Relaxed structures: P4/mbm Hf3Si2(100) on Fm-3m Au(111)

3 cells of Hf3Si2(100) on 10 of Au(111), with [01-1] along [2-31]; the film is strained by +0.7% and −4.9% in the plane and +1.6% along its normal. The learned potential PET-MAD placed the film on the substrate, for up to three pairs of terminations. DFT then relaxed up to 6 Å on each side of the interface, with the rest of the substrate held and the rest of the film rigid, and the same atoms of each slab alone.

The interface (50 Au, 36 Hf and 24 Si atoms), relaxed in r2SCAN+rVV10:
110
Lattice="-1.4537 7.5535 0 -8.722 -5.0357 0 0 0 38.4" pbc="T T F"
Au -8.721 -3.36 6.816
Au -7.267 -0.842 6.816
Au -4.36 -0.842 6.816
Au -8.721 1.676 6.816
Au -5.813 1.676 6.816
Au -2.906 1.676 6.816
Au -7.267 4.194 6.816
Au -4.36 4.194 6.816
Au -1.452 4.194 6.816
Au -2.906 6.711 6.816
Au -7.268 -2.522 9.244
Au -8.722 -0.004 9.244
Au -5.815 -0.004 9.244
Au -2.907 -0.004 9.244
Au -7.268 2.514 9.244
Au -4.361 2.514 9.244
Au -1.454 2.514 9.244
Au -5.814 5.032 9.244
Au -2.907 5.032 9.244
Au -1.454 7.549 9.244
Au -7.268 -4.196 11.615
Au -8.722 -1.679 11.615
Au -5.815 -1.679 11.615
Au -2.907 -1.679 11.615
Au -7.268 0.839 11.615
Au -4.361 0.839 11.615
Au -1.454 0.839 11.615
Au -5.815 3.357 11.615
Au -2.907 3.357 11.615
Au -1.454 5.875 11.615
Au -7.278 -0.905 13.797
Au -4.281 -0.948 13.944
Au -8.669 1.739 13.923
Au -5.71 1.663 13.88
Au -2.853 1.793 13.921
Au -1.486 -0.819 14.023
Au -1.615 4.257 13.992
Au -8.736 -3.247 14.183
Au -7.263 4.154 14.392
Au -4.419 4.157 14.464
Au -5.982 -0.933 16.139
Au -8.639 -0.252 16.071
Au -3.282 0.518 16.214
Au -10.121 2.403 16.231
Au -6.645 1.949 16.376
Au -4.225 3.092 17.095
Au -0.9 2.3 17.245
Au -6.616 -3.403 17.28
Au -3.946 -1.862 17.626
Au -2.109 4.909 17.633
Hf -1.749 -0.192 18.349
Hf -5.165 0.619 18.319
Hf -8.513 1.425 18.339
Si -6.023 -1.864 19.194
Si -9.149 -1.099 19.257
Si -3.918 4.798 19.321
Hf -6.212 3.304 19.45
Hf -2.789 2.436 19.539
Hf -8.178 -3.518 19.668
Hf -3.807 -0.943 20.674
Hf -7.161 -0.095 20.705
Hf -1.821 5.773 20.688
Si -1.551 0.616 21.01
Si -4.914 1.49 20.967
Si -8.241 2.297 20.998
Hf -6.098 -2.733 21.877
Hf -0.821 3.148 21.899
Hf -4.195 3.987 21.885
Si -2.014 -1.036 22.757
Si -5.396 -0.191 22.759
Si -8.794 0.647 22.769
Hf -8.446 -4.481 23.083
Hf -3.128 1.397 23.096
Hf -6.502 2.233 23.103
Hf -4.094 -1.976 24.208
Hf -7.486 -1.136 24.208
Hf -2.155 4.738 24.208
Si -6.368 -3.551 24.561
Si -1.038 2.324 24.561
Si -4.43 3.163 24.561
Hf -1.76 -0.205 25.432
Hf -5.152 0.634 25.432
Hf -8.544 1.473 25.432
Si -5.875 -1.893 26.303
Si -9.267 -1.054 26.303
Si -3.937 4.821 26.303
Hf -8.152 -3.481 26.644
Hf -2.821 2.394 26.644
Hf -6.213 3.233 26.644
Hf -3.788 -0.943 27.737
Hf -7.18 -0.104 27.737
Hf -1.85 5.771 27.737
Si -1.508 0.631 28.121
Si -4.9 1.47 28.121
Si -8.292 2.309 28.121
Hf -6.124 -2.72 28.931
Hf -0.794 3.155 28.931
Hf -4.186 3.994 28.931
Si -2.022 -1.033 29.845
Si -5.414 -0.194 29.845
Si -8.806 0.645 29.845
Hf -8.441 -4.475 30.225
Hf -3.111 1.4 30.225
Hf -6.503 2.239 30.225
Hf -4.136 -2.054 31.174
Hf -7.528 -1.215 31.174
Hf -2.198 4.66 31.174
Si -6.335 -3.474 31.596
Si -1.005 2.401 31.596
Si -4.397 3.24 31.596

The strained slab of P4/mbm Hf3Si2(100) alone (36 Hf and 24 Si atoms), relaxed in r2SCAN+rVV10:
60
Lattice="-1.4537 7.5535 0 -8.722 -5.0357 0 0 0 26.88" pbc="T T F"
Hf -1.688 -0.195 6.887
Hf -5.08 0.645 6.887
Hf -8.472 1.484 6.887
Si -5.887 -1.875 7.56
Si -9.279 -1.036 7.56
Si -3.949 4.839 7.56
Hf -8.156 -3.442 7.971
Hf -2.826 2.433 7.971
Hf -6.218 3.273 7.971
Hf -3.771 -0.933 9.075
Hf -7.163 -0.094 9.075
Hf -1.833 5.781 9.075
Si -1.504 0.651 9.417
Si -4.896 1.491 9.417
Si -8.288 2.33 9.417
Hf -6.121 -2.695 10.298
Hf -0.791 3.18 10.298
Hf -4.183 4.019 10.298
Si -1.998 -1.012 11.167
Si -5.39 -0.173 11.167
Si -8.782 0.667 11.167
Hf -8.44 -4.461 11.509
Hf -3.11 1.414 11.509
Hf -6.502 2.253 11.509
Hf -4.086 -1.954 12.617
Hf -7.478 -1.115 12.617
Hf -2.148 4.76 12.617
Si -6.36 -3.53 12.97
Si -1.03 2.345 12.97
Si -4.422 3.184 12.97
Hf -1.752 -0.184 13.841
Hf -5.144 0.656 13.841
Hf -8.536 1.495 13.841
Si -5.867 -1.872 14.712
Si -9.259 -1.032 14.712
Si -3.929 4.842 14.712
Hf -8.144 -3.459 15.053
Hf -2.814 2.416 15.053
Hf -6.205 3.255 15.053
Hf -3.78 -0.922 16.146
Hf -7.172 -0.083 16.146
Hf -1.842 5.792 16.146
Si -1.501 0.652 16.53
Si -4.893 1.492 16.53
Si -8.284 2.331 16.53
Hf -6.117 -2.699 17.34
Hf -0.786 3.176 17.34
Hf -4.178 4.016 17.34
Si -2.014 -1.012 18.253
Si -5.406 -0.172 18.253
Si -8.798 0.667 18.253
Hf -8.433 -4.453 18.634
Hf -3.103 1.422 18.634
Hf -6.495 2.261 18.634
Hf -4.129 -2.033 19.582
Hf -7.521 -1.193 19.582
Hf -2.191 4.682 19.582
Si -6.328 -3.452 20.005
Si -0.998 2.423 20.005
Si -4.389 3.262 20.005

The interface (50 Au, 36 Hf and 24 Si atoms), relaxed in r2SCAN+rVV10:
110
Lattice="-1.4537 7.5535 0 -8.722 -5.0357 0 0 0 38.4" pbc="T T F"
Au -8.721 -3.36 6.944
Au -7.267 -0.842 6.944
Au -4.36 -0.842 6.944
Au -8.721 1.676 6.944
Au -5.813 1.676 6.944
Au -2.906 1.676 6.944
Au -7.267 4.194 6.944
Au -4.36 4.194 6.944
Au -1.452 4.194 6.944
Au -2.906 6.711 6.944
Au -7.268 -2.522 9.372
Au -8.722 -0.004 9.372
Au -5.815 -0.004 9.372
Au -2.907 -0.004 9.372
Au -7.268 2.514 9.372
Au -4.361 2.514 9.372
Au -1.454 2.514 9.372
Au -5.814 5.032 9.372
Au -2.907 5.032 9.372
Au -1.454 7.549 9.372
Au -7.268 -4.196 11.743
Au -8.722 -1.679 11.743
Au -5.815 -1.679 11.743
Au -2.907 -1.679 11.743
Au -7.268 0.839 11.743
Au -4.361 0.839 11.743
Au -1.454 0.839 11.743
Au -5.815 3.357 11.743
Au -2.907 3.357 11.743
Au -1.454 5.875 11.743
Au -2.996 1.579 13.898
Au -8.523 -3.399 13.989
Au -1.463 4.408 14.025
Au -7.203 -0.842 14.112
Au -5.813 1.653 14.169
Au -7.157 4.216 14.234
Au -4.338 4.235 14.154
Au -8.651 1.635 14.308
Au -4.363 -0.848 14.408
Au -1.516 -0.816 14.506
Au -1.52 2.461 15.871
Au -4.06 1.379 16.416
Au -8.551 -4.664 16.474
Au -7.045 2.427 16.535
Au -7.883 -1.577 16.686
Au -3.154 4.438 16.72
Au -4.691 -2.348 16.783
Au -2.45 -0.759 17.803
Au -9.44 0.434 17.776
Au -5.962 -0.101 17.916
Hf -4.992 3.252 18.439
Hf -6.821 -3.362 18.482
Hf -1.53 2.454 18.529
Si -0.289 -0.001 18.872
Si -3.838 0.896 18.89
Si -7.364 1.686 18.88
Hf -4.513 -1.712 19.725
Hf -2.685 5.015 19.724
Hf -7.974 -0.871 19.771
Si -8.648 -3.353 20.565
Si -3.337 2.52 20.555
Si -6.703 3.343 20.563
Hf -2.188 0.124 20.93
Hf -5.601 0.942 20.944
Hf -8.988 1.797 20.995
Hf -6.566 -2.431 22.017
Hf -1.249 3.456 22.024
Hf -4.635 4.29 22.026
Si -4.29 -0.845 22.389
Si -7.685 -0.017 22.402
Si -2.37 5.866 22.397
Hf -0.189 0.841 23.259
Hf -3.575 1.679 23.25
Hf -6.961 2.515 23.26
Si -4.794 -2.509 24.129
Si -8.186 -1.67 24.129
Si -2.856 4.205 24.129
Hf -2.52 -0.933 24.483
Hf -5.912 -0.094 24.483
Hf -9.304 0.745 24.483
Hf -6.881 -3.451 25.585
Hf -1.551 2.424 25.585
Hf -4.943 3.263 25.585
Si -0.433 0.009 25.938
Si -3.825 0.848 25.938
Si -7.217 1.687 25.938
Hf -4.549 -1.68 26.788
Hf -7.941 -0.841 26.788
Hf -2.611 5.034 26.788
Si -8.66 -3.374 27.664
Si -3.33 2.501 27.664
Si -6.722 3.34 27.664
Hf -2.213 0.102 28.034
Hf -5.605 0.941 28.034
Hf -8.997 1.781 28.034
Hf -6.559 -2.409 29.076
Hf -1.229 3.466 29.076
Hf -4.62 4.305 29.076
Si -4.303 -0.849 29.454
Si -7.695 -0.01 29.454
Si -2.365 5.865 29.454
Hf -0.23 0.843 30.381
Hf -3.622 1.682 30.381
Hf -7.014 2.522 30.381
Si -4.737 -2.501 31.18
Si -8.129 -1.661 31.18
Si -2.799 4.214 31.18
Hf -2.531 -0.939 31.459
Hf -5.923 -0.099 31.459
Hf -9.315 0.74 31.459

The strained slab of P4/mbm Hf3Si2(100) alone (36 Hf and 24 Si atoms), relaxed in r2SCAN+rVV10:
60
Lattice="-1.4537 7.5535 0 -8.722 -5.0357 0 0 0 25.92" pbc="T T F"
Hf -6.881 -3.439 6.497
Hf -1.552 2.435 6.497
Hf -4.943 3.274 6.497
Si -0.37 0.04 6.778
Si -3.763 0.879 6.778
Si -7.156 1.719 6.778
Hf -4.583 -1.646 7.615
Hf -7.978 -0.806 7.614
Hf -2.646 5.068 7.614
Si -8.655 -3.35 8.512
Si -3.325 2.524 8.512
Si -6.716 3.364 8.512
Hf -2.19 0.12 8.892
Hf -5.582 0.96 8.892
Hf -8.974 1.799 8.892
Hf -6.572 -2.411 9.951
Hf -1.242 3.464 9.951
Hf -4.633 4.303 9.951
Si -4.291 -0.838 10.316
Si -7.683 0.002 10.316
Si -2.353 5.876 10.316
Hf -0.179 0.853 11.185
Hf -3.571 1.692 11.184
Hf -6.963 2.531 11.185
Si -4.787 -2.494 12.057
Si -8.179 -1.654 12.057
Si -2.849 4.221 12.057
Hf -2.514 -0.918 12.411
Hf -5.905 -0.079 12.411
Hf -9.297 0.761 12.411
Hf -6.875 -3.436 13.513
Hf -1.544 2.439 13.513
Hf -4.936 3.278 13.513
Si -0.427 0.024 13.866
Si -3.818 0.864 13.866
Si -7.21 1.703 13.866
Hf -4.542 -1.665 14.716
Hf -7.934 -0.826 14.716
Hf -2.604 5.049 14.716
Si -8.653 -3.359 15.592
Si -3.323 2.516 15.592
Si -6.715 3.356 15.592
Hf -2.207 0.117 15.962
Hf -5.598 0.957 15.962
Hf -8.99 1.796 15.962
Hf -6.552 -2.394 17.004
Hf -1.222 3.481 17.004
Hf -4.614 4.321 17.004
Si -4.297 -0.833 17.383
Si -7.689 0.006 17.383
Si -2.358 5.881 17.383
Hf -0.223 0.859 18.309
Hf -3.615 1.698 18.309
Hf -7.007 2.537 18.309
Si -4.73 -2.485 19.108
Si -8.122 -1.646 19.108
Si -2.792 4.229 19.108
Hf -2.525 -0.923 19.387
Hf -5.916 -0.084 19.387
Hf -9.308 0.755 19.387

The interface (50 Au, 36 Hf and 24 Si atoms), relaxed in r2SCAN+rVV10:
110
Lattice="-1.4537 7.5535 0 -8.722 -5.0357 0 0 0 38.4" pbc="T T F"
Au -8.721 -3.36 6.933
Au -7.267 -0.842 6.933
Au -4.36 -0.842 6.933
Au -8.721 1.676 6.933
Au -5.813 1.676 6.933
Au -2.906 1.676 6.933
Au -7.267 4.194 6.933
Au -4.36 4.194 6.933
Au -1.452 4.194 6.933
Au -2.906 6.711 6.933
Au -7.268 -2.522 9.361
Au -8.722 -0.004 9.361
Au -5.815 -0.004 9.361
Au -2.907 -0.004 9.361
Au -7.268 2.514 9.361
Au -4.361 2.514 9.361
Au -1.454 2.514 9.361
Au -5.814 5.032 9.361
Au -2.907 5.032 9.361
Au -1.454 7.549 9.361
Au -7.268 -4.196 11.732
Au -8.722 -1.679 11.732
Au -5.815 -1.679 11.732
Au -2.907 -1.679 11.732
Au -7.268 0.839 11.732
Au -4.361 0.839 11.732
Au -1.454 0.839 11.732
Au -5.815 3.357 11.732
Au -2.907 3.357 11.732
Au -1.454 5.875 11.732
Au -8.676 1.71 13.962
Au -5.763 1.662 13.998
Au -5.832 -3.254 14.071
Au -7.413 -0.89 14.053
Au -4.366 -0.87 14.138
Au -2.84 1.64 14.12
Au -4.356 4.189 14.134
Au -2.82 6.674 14.079
Au -1.508 4.142 14.272
Au -8.726 -3.407 14.376
Au -7.205 2.577 16.245
Au -6.167 0.088 16.325
Au -2.756 -0.168 16.353
Au -9.749 1.339 16.403
Au -8.648 -1.538 16.547
Au -4.458 2.251 16.468
Au -4.973 -2.416 16.651
Au -3.25 4.647 16.665
Au -7.627 -3.83 17.797
Au -2.017 2.063 17.788
Si -6.71 -1.308 18.272
Si -1.367 4.635 18.314
Si -4.783 5.531 18.373
Hf -7.845 1.123 18.643
Hf -1.096 -0.541 18.715
Hf -4.435 0.369 18.651
Hf -5.403 -3.118 19.705
Hf -3.515 3.647 19.721
Hf -8.804 -2.207 19.786
Si -5.785 2.035 20.141
Si -2.397 1.19 20.22
Si -9.17 2.839 20.201
Hf -6.461 -0.49 20.928
Hf -3.116 -1.303 20.972
Hf -1.176 5.396 20.953
Si -7.191 -3.015 21.829
Si -1.902 2.879 21.842
Si -5.283 3.703 21.836
Hf -0.772 0.455 22.213
Hf -4.175 1.293 22.216
Hf -7.544 2.117 22.213
Hf -5.131 -2.075 23.277
Hf -8.522 -1.237 23.26
Hf -3.201 4.645 23.28
Si -2.858 -0.5 23.645
Si -6.25 0.339 23.645
Si -9.642 1.178 23.645
Hf -7.466 -3.846 24.516
Hf -2.136 2.028 24.516
Hf -5.528 2.868 24.516
Si -6.743 -1.319 25.387
Si -1.413 4.556 25.387
Si -4.805 5.395 25.387
Hf -1.078 -0.583 25.74
Hf -4.47 0.257 25.74
Hf -7.862 1.096 25.74
Hf -5.439 -3.098 26.827
Hf -8.831 -2.259 26.827
Hf -3.5 3.616 26.827
Si -2.382 1.203 27.176
Si -5.774 2.042 27.176
Si -9.166 2.881 27.176
Hf -3.107 -1.335 28.05
Hf -6.499 -0.496 28.05
Hf -1.168 5.379 28.05
Si -7.22 -3.014 28.922
Si -1.89 2.861 28.922
Si -5.282 3.7 28.922
Hf -0.763 0.441 29.267
Hf -4.155 1.281 29.267
Hf -7.547 2.12 29.267
Hf -5.148 -2.095 30.373
Hf -8.54 -1.256 30.373
Hf -3.21 4.619 30.373
Si -2.878 -0.534 30.743
Si -6.27 0.306 30.743
Si -9.662 1.145 30.743
Hf -7.446 -3.897 31.483
Hf -2.116 1.978 31.483
Hf -5.508 2.817 31.483

The strained slab of P4/mbm Hf3Si2(100) alone (36 Hf and 24 Si atoms), relaxed in r2SCAN+rVV10:
60
Lattice="-1.4537 7.5535 0 -8.722 -5.0357 0 0 0 26.88" pbc="T T F"
Si -6.698 -1.237 6.819
Si -1.368 4.638 6.819
Si -4.76 5.477 6.819
Hf -4.513 0.146 7.3
Hf -7.904 0.986 7.3
Hf -2.574 6.861 7.3
Hf -5.404 -3.05 8.231
Hf -8.796 -2.211 8.231
Hf -3.466 3.664 8.231
Si -2.393 1.198 8.604
Si -5.785 2.037 8.604
Si -9.177 2.877 8.604
Hf -3.098 -1.325 9.527
Hf -6.49 -0.486 9.527
Hf -1.16 5.389 9.527
Si -7.215 -3.022 10.33
Si -1.885 2.853 10.33
Si -5.277 3.692 10.33
Hf -0.774 0.444 10.71
Hf -4.165 1.283 10.71
Hf -7.557 2.123 10.71
Hf -5.138 -2.098 11.799
Hf -8.53 -1.258 11.799
Hf -3.2 4.617 11.799
Si -2.857 -0.506 12.168
Si -6.249 0.334 12.168
Si -9.641 1.173 12.168
Hf -7.465 -3.852 13.038
Hf -2.135 2.023 13.038
Hf -5.527 2.862 13.038
Si -6.742 -1.324 13.909
Si -1.412 4.551 13.909
Si -4.804 5.39 13.909
Hf -1.077 -0.588 14.262
Hf -4.469 0.251 14.262
Hf -7.861 1.091 14.262
Hf -5.438 -3.103 15.35
Hf -8.83 -2.264 15.35
Hf -3.499 3.611 15.35
Si -2.381 1.197 15.699
Si -5.773 2.037 15.699
Si -9.165 2.876 15.699
Hf -3.106 -1.341 16.572
Hf -6.497 -0.501 16.572
Hf -1.167 5.374 16.572
Si -7.219 -3.02 17.445
Si -1.889 2.855 17.445
Si -5.281 3.695 17.445
Hf -0.762 0.436 17.789
Hf -4.154 1.275 17.789
Hf -7.546 2.115 17.789
Hf -5.147 -2.101 18.895
Hf -8.539 -1.261 18.895
Hf -3.209 4.614 18.895
Si -2.877 -0.539 19.265
Si -6.269 0.3 19.265
Si -9.661 1.14 19.265
Hf -7.445 -3.903 20.005
Hf -2.115 1.972 20.005
Hf -5.507 2.812 20.005
